Relaxed structures from a DFT study of the reaction B2H6(g) → BH3* + BH3(g) (dissociative adsorption; one BH3 stays on the Si atom) at the two atoms of one dimer (bare Si and bare As) on otherwise H-covered Si(001)-2×1

They can include metastable forms and reference structures, such as a clean host or a free molecule. Learned potentials proposed many of the starting structures, and made any amorphous part.

A slab (AsBH49Si111, net moment 1 μB), relaxed in r2SCAN+rVV10 with the first 64 atoms held:
162
Lattice="15.3748 0 0 0 15.3748 0 0 0 25" pbc="T T F"
H 1.922 0.789 6
H 5.766 0.789 6
H 9.609 0.789 6
H 13.453 0.789 6
H 1.922 3.055 6
H 5.766 3.055 6
H 9.609 3.055 6
H 13.453 3.055 6
H 1.922 4.633 6
H 5.766 4.633 6
H 9.609 4.633 6
H 13.453 4.633 6
H 1.922 6.899 6
H 5.766 6.899 6
H 9.609 6.899 6
H 13.453 6.899 6
H 1.922 8.476 6
H 5.766 8.476 6
H 9.609 8.476 6
H 13.453 8.476 6
H 1.922 10.742 6
H 5.766 10.742 6
H 9.609 10.742 6
H 13.453 10.742 6
H 1.922 12.32 6
H 5.766 12.32 6
H 9.609 12.32 6
H 13.453 12.32 6
H 1.922 14.586 6
H 5.766 14.586 6
H 9.609 14.586 6
H 13.453 14.586 6
Si 1.922 1.922 6.968
Si 5.766 1.922 6.968
Si 9.609 1.922 6.968
Si 13.453 1.922 6.968
Si 1.922 5.766 6.968
Si 5.766 5.766 6.968
Si 9.609 5.766 6.968
Si 13.453 5.766 6.968
Si 1.922 9.609 6.968
Si 5.766 9.609 6.968
Si 9.609 9.609 6.968
Si 13.453 9.609 6.968
Si 1.922 13.453 6.968
Si 5.766 13.453 6.968
Si 9.609 13.453 6.968
Si 13.453 13.453 6.968
Si 0 1.922 8.327
Si 3.844 1.922 8.327
Si 7.687 1.922 8.327
Si 11.531 1.922 8.327
Si 0 5.766 8.327
Si 3.844 5.766 8.327
Si 7.687 5.766 8.327
Si 11.531 5.766 8.327
Si 0 9.609 8.327
Si 3.844 9.609 8.327
Si 7.687 9.609 8.327
Si 11.531 9.609 8.327
Si 0 13.453 8.327
Si 3.844 13.453 8.327
Si 7.687 13.453 8.327
Si 11.531 13.453 8.327
Si 3.876 0 9.684
Si 7.652 0 9.685
Si 11.563 0 9.685
Si 15.341 0 9.685
Si 3.876 3.843 9.684
Si 7.648 3.846 9.686
Si 11.563 3.844 9.683
Si 15.345 3.844 9.685
Si 3.878 7.687 9.684
Si 7.644 7.687 9.682
Si 11.566 7.687 9.679
Si 15.351 7.687 9.681
Si 3.877 11.531 9.684
Si 7.649 11.529 9.687
Si 11.564 11.531 9.683
Si 15.345 11.531 9.685
Si 9.61 7.687 10.945
Si 1.922 0 10.959
Si 9.608 0 10.958
Si 1.923 3.845 10.961
Si 9.61 3.837 10.957
Si 1.925 7.688 10.962
Si 1.923 11.53 10.961
Si 9.612 11.539 10.957
Si 5.763 0 11.128
Si 13.451 0 11.127
Si 5.76 3.846 11.131
Si 13.452 3.838 11.123
Si 5.76 7.687 11.133
Si 13.459 7.687 11.113
Si 5.76 11.528 11.131
Si 13.452 11.537 11.123
Si 1.922 1.922 12.275
Si 9.604 1.919 12.277
Si 1.926 5.766 12.279
Si 9.562 5.774 12.26
Si 1.927 9.609 12.279
Si 9.562 9.601 12.259
Si 1.922 13.453 12.275
Si 9.604 13.456 12.277
Si 5.764 1.922 12.529
Si 13.452 1.921 12.532
Si 5.764 5.765 12.536
Si 13.469 5.771 12.515
Si 5.764 9.609 12.536
Si 13.47 9.604 12.515
Si 5.764 13.453 12.529
Si 13.452 13.453 12.532
Si 11.419 5.747 13.716
Si 11.418 9.63 13.715
Si 0.11 1.922 13.769
Si 3.732 1.923 13.77
Si 7.794 1.927 13.771
Si 11.417 1.927 13.769
Si 0.113 5.765 13.772
Si 3.734 5.77 13.779
Si 7.787 5.797 13.785
Si 0.114 9.61 13.772
Si 3.734 9.605 13.78
Si 7.788 9.577 13.784
Si 7.794 13.447 13.771
Si 11.418 13.449 13.769
Si 0.11 13.453 13.769
Si 3.733 13.451 13.77
As 10.733 7.688 14.903
Si 0.717 0 14.989
Si 3.126 0 14.989
Si 8.397 0 14.987
Si 10.806 0 14.991
Si 0.717 3.841 14.991
Si 3.127 3.845 14.993
Si 8.381 3.858 14.989
Si 10.789 3.854 14.987
Si 0.714 7.687 14.99
Si 3.122 7.687 15.007
Si 0.718 11.533 14.991
Si 3.127 11.53 14.994
Si 8.38 11.516 14.989
Si 10.789 11.522 14.986
Si 8.219 7.687 15.149
H 0.178 0 16.381
H 3.66 0 16.382
H 7.865 0 16.381
H 11.345 0.001 16.383
H 0.175 3.842 16.381
H 3.658 3.84 16.387
H 7.863 3.84 16.386
H 11.355 3.886 16.366
H 0.164 7.687 16.377
H 3.63 7.687 16.406
H 0.175 11.532 16.381
H 3.658 11.536 16.388
H 7.862 11.534 16.385
H 11.357 11.486 16.364
H 6.273 7.707 16.491
B 7.412 7.695 16.961
H 7.671 6.666 17.534
H 7.688 8.723 17.53

A slab (AsBH49Si111, net moment 1 μB), relaxed in r2SCAN+rVV10 with the first 64 atoms held:
162
Lattice="15.3748 0 0 0 15.3748 0 0 0 25" pbc="T T F"
H 1.922 0.789 6
H 5.766 0.789 6
H 9.609 0.789 6
H 13.453 0.789 6
H 1.922 3.055 6
H 5.766 3.055 6
H 9.609 3.055 6
H 13.453 3.055 6
H 1.922 4.633 6
H 5.766 4.633 6
H 9.609 4.633 6
H 13.453 4.633 6
H 1.922 6.899 6
H 5.766 6.899 6
H 9.609 6.899 6
H 13.453 6.899 6
H 1.922 8.476 6
H 5.766 8.476 6
H 9.609 8.476 6
H 13.453 8.476 6
H 1.922 10.742 6
H 5.766 10.742 6
H 9.609 10.742 6
H 13.453 10.742 6
H 1.922 12.32 6
H 5.766 12.32 6
H 9.609 12.32 6
H 13.453 12.32 6
H 1.922 14.586 6
H 5.766 14.586 6
H 9.609 14.586 6
H 13.453 14.586 6
Si 1.922 1.922 6.968
Si 5.766 1.922 6.968
Si 9.609 1.922 6.968
Si 13.453 1.922 6.968
Si 1.922 5.766 6.968
Si 5.766 5.766 6.968
Si 9.609 5.766 6.968
Si 13.453 5.766 6.968
Si 1.922 9.609 6.968
Si 5.766 9.609 6.968
Si 9.609 9.609 6.968
Si 13.453 9.609 6.968
Si 1.922 13.453 6.968
Si 5.766 13.453 6.968
Si 9.609 13.453 6.968
Si 13.453 13.453 6.968
Si 0 1.922 8.327
Si 3.844 1.922 8.327
Si 7.687 1.922 8.327
Si 11.531 1.922 8.327
Si 0 5.766 8.327
Si 3.844 5.766 8.327
Si 7.687 5.766 8.327
Si 11.531 5.766 8.327
Si 0 9.609 8.327
Si 3.844 9.609 8.327
Si 7.687 9.609 8.327
Si 11.531 9.609 8.327
Si 0 13.453 8.327
Si 3.844 13.453 8.327
Si 7.687 13.453 8.327
Si 11.531 13.453 8.327
Si 3.877 0 9.684
Si 7.657 0 9.684
Si 11.562 0 9.686
Si 15.342 0 9.684
Si 3.875 3.844 9.685
Si 7.648 3.839 9.675
Si 11.571 3.841 9.675
Si 15.342 3.844 9.683
Si 3.876 7.687 9.687
Si 7.659 7.687 9.687
Si 11.555 7.687 9.69
Si 15.338 7.688 9.687
Si 3.875 11.531 9.685
Si 7.648 11.535 9.675
Si 11.571 11.533 9.675
Si 15.342 11.531 9.683
Si 9.612 3.811 10.926
Si 9.612 11.563 10.927
Si 1.922 0 10.957
Si 9.608 0 10.963
Si 1.921 3.843 10.958
Si 1.919 7.687 10.96
Si 9.603 7.688 10.98
Si 1.92 11.532 10.958
Si 5.768 0 11.124
Si 13.454 0.001 11.125
Si 5.766 3.839 11.123
Si 13.449 3.842 11.126
Si 5.774 7.687 11.125
Si 13.446 7.688 11.132
Si 5.766 11.536 11.123
Si 13.449 11.533 11.125
Si 9.604 5.717 12.222
Si 9.604 9.657 12.224
Si 1.922 1.921 12.272
Si 9.611 1.919 12.27
Si 1.92 5.765 12.274
Si 1.92 9.61 12.273
Si 1.922 13.454 12.273
Si 9.611 13.456 12.269
Si 5.766 1.919 12.527
Si 13.452 1.922 12.527
Si 5.763 5.764 12.521
Si 13.454 5.76 12.529
Si 5.763 9.61 12.522
Si 13.454 9.616 12.529
Si 5.767 13.455 12.526
Si 13.452 13.453 12.526
Si 11.39 5.642 13.709
Si 7.814 5.678 13.742
Si 7.813 9.696 13.742
Si 11.392 9.732 13.71
Si 0.109 1.921 13.766
Si 3.735 1.92 13.765
Si 7.799 1.909 13.761
Si 11.421 1.911 13.761
Si 0.11 5.764 13.774
Si 3.734 5.763 13.77
Si 0.11 9.611 13.774
Si 3.734 9.611 13.77
Si 0.109 13.454 13.766
Si 3.735 13.454 13.765
Si 7.801 13.466 13.761
Si 11.42 13.464 13.759
Si 8.583 7.687 14.615
Si 0.717 0 14.986
Si 3.126 0 14.986
Si 8.411 -0.001 14.978
Si 10.812 -0.001 14.974
Si 0.719 3.84 14.989
Si 3.127 3.84 14.987
Si 8.42 3.8 15.006
Si 10.815 3.799 15.009
Si 0.719 7.688 14.99
Si 3.127 7.687 14.986
As 10.953 7.686 14.968
Si 0.719 11.535 14.989
Si 3.127 11.535 14.987
Si 8.42 11.576 15.006
Si 10.815 11.577 15.008
H 8.353 7.687 16.253
H 0.182 -0.001 16.38
H 3.661 0 16.38
H 7.862 0 16.367
H 0.186 3.84 16.383
H 3.663 3.842 16.381
H 7.858 3.832 16.388
H 11.388 3.834 16.387
H 0.187 7.687 16.386
H 3.663 7.688 16.381
H 0.186 11.535 16.383
H 3.664 11.533 16.381
H 7.858 11.543 16.387
H 11.388 11.544 16.386
H 11.355 15.373 16.365
B 9.634 7.692 16.64
H 9.721 6.647 17.209
H 9.719 8.746 17.194

A slab (AsBH49Si111, net moment 1 μB), relaxed in r2SCAN+rVV10 with the first 64 atoms held:
162
Lattice="15.3748 0 0 0 15.3748 0 0 0 25" pbc="T T F"
H 1.922 0.789 6
H 5.766 0.789 6
H 9.609 0.789 6
H 13.453 0.789 6
H 1.922 3.055 6
H 5.766 3.055 6
H 9.609 3.055 6
H 13.453 3.055 6
H 1.922 4.633 6
H 5.766 4.633 6
H 9.609 4.633 6
H 13.453 4.633 6
H 1.922 6.899 6
H 5.766 6.899 6
H 9.609 6.899 6
H 13.453 6.899 6
H 1.922 8.476 6
H 5.766 8.476 6
H 9.609 8.476 6
H 13.453 8.476 6
H 1.922 10.742 6
H 5.766 10.742 6
H 9.609 10.742 6
H 13.453 10.742 6
H 1.922 12.32 6
H 5.766 12.32 6
H 9.609 12.32 6
H 13.453 12.32 6
H 1.922 14.586 6
H 5.766 14.586 6
H 9.609 14.586 6
H 13.453 14.586 6
Si 1.922 1.922 6.968
Si 5.766 1.922 6.968
Si 9.609 1.922 6.968
Si 13.453 1.922 6.968
Si 1.922 5.766 6.968
Si 5.766 5.766 6.968
Si 9.609 5.766 6.968
Si 13.453 5.766 6.968
Si 1.922 9.609 6.968
Si 5.766 9.609 6.968
Si 9.609 9.609 6.968
Si 13.453 9.609 6.968
Si 1.922 13.453 6.968
Si 5.766 13.453 6.968
Si 9.609 13.453 6.968
Si 13.453 13.453 6.968
Si 0 1.922 8.327
Si 3.844 1.922 8.327
Si 7.687 1.922 8.327
Si 11.531 1.922 8.327
Si 0 5.766 8.327
Si 3.844 5.766 8.327
Si 7.687 5.766 8.327
Si 11.531 5.766 8.327
Si 0 9.609 8.327
Si 3.844 9.609 8.327
Si 7.687 9.609 8.327
Si 11.531 9.609 8.327
Si 0 13.453 8.327
Si 3.844 13.453 8.327
Si 7.687 13.453 8.327
Si 11.531 13.453 8.327
Si 3.878 0 9.685
Si 7.657 0 9.686
Si 11.566 0 9.684
Si 15.343 0 9.684
Si 3.877 3.844 9.686
Si 7.652 3.843 9.683
Si 11.568 3.843 9.681
Si 15.341 3.845 9.687
Si 3.875 7.688 9.684
Si 7.648 7.688 9.678
Si 11.568 7.688 9.681
Si 15.345 7.688 9.683
Si 3.874 11.53 9.685
Si 7.65 11.531 9.683
Si 11.566 11.53 9.684
Si 15.339 11.529 9.688
Si 9.611 3.833 10.947
Si 9.605 7.684 10.94
Si 1.923 0 10.959
Si 9.613 0 10.96
Si 1.923 3.846 10.96
Si 1.922 7.688 10.962
Si 1.92 11.53 10.961
Si 9.607 11.54 10.952
Si 5.768 0.002 11.128
Si 13.454 -0.001 11.127
Si 5.767 3.847 11.13
Si 13.45 3.848 11.132
Si 5.764 7.687 11.125
Si 13.458 7.688 11.123
Si 5.765 11.533 11.129
Si 13.448 11.525 11.136
Si 9.614 5.761 12.245
Si 1.924 1.922 12.274
Si 9.614 1.922 12.276
Si 1.925 5.767 12.279
Si 1.922 9.609 12.279
Si 9.616 9.602 12.252
Si 1.923 13.453 12.275
Si 9.614 13.454 12.276
Si 5.769 1.925 12.531
Si 13.455 1.922 12.528
Si 5.768 5.772 12.532
Si 13.451 5.777 12.534
Si 5.758 9.604 12.53
Si 13.447 9.597 12.539
Si 5.767 13.455 12.531
Si 13.454 13.452 12.53
Si 7.818 5.764 13.748
Si 11.4 5.808 13.746
Si 7.802 9.645 13.747
Si 0.112 1.923 13.768
Si 3.736 1.923 13.769
Si 7.803 1.93 13.771
Si 11.427 1.931 13.769
Si 0.11 5.768 13.771
Si 3.737 5.769 13.776
Si 0.108 9.607 13.774
Si 3.732 9.607 13.779
Si 11.397 9.564 13.759
Si 11.425 13.441 13.772
Si 0.111 13.453 13.769
Si 3.735 13.453 13.77
Si 7.802 13.459 13.767
Si 8.503 7.691 14.907
Si 0.719 0.001 14.988
Si 3.127 0.001 14.988
Si 8.41 0.006 14.988
Si 10.818 0 14.988
Si 0.718 3.844 14.989
Si 3.128 3.844 14.99
Si 8.422 3.854 14.986
Si 10.829 3.872 14.979
Si 0.719 7.687 14.994
Si 3.126 7.687 15.002
Si 0.717 11.531 14.99
Si 3.127 11.533 14.993
Si 8.412 11.543 14.994
Si 10.82 11.504 14.986
As 10.933 7.68 15.194
H 0.183 0.001 16.381
H 3.662 0.001 16.382
H 7.875 0.001 16.381
H 11.352 0.001 16.382
H 0.182 3.842 16.382
H 3.661 3.842 16.384
H 7.878 3.872 16.375
H 11.368 3.88 16.371
H 0.178 7.685 16.385
H 3.651 7.687 16.396
H 0.181 11.534 16.383
H 3.661 11.535 16.386
H 7.858 11.538 16.376
H 11.36 11.5 16.378
H 6.391 7.895 16.559
B 7.568 7.99 16.768
H 8.188 6.93 16.883
H 8.035 8.94 17.322
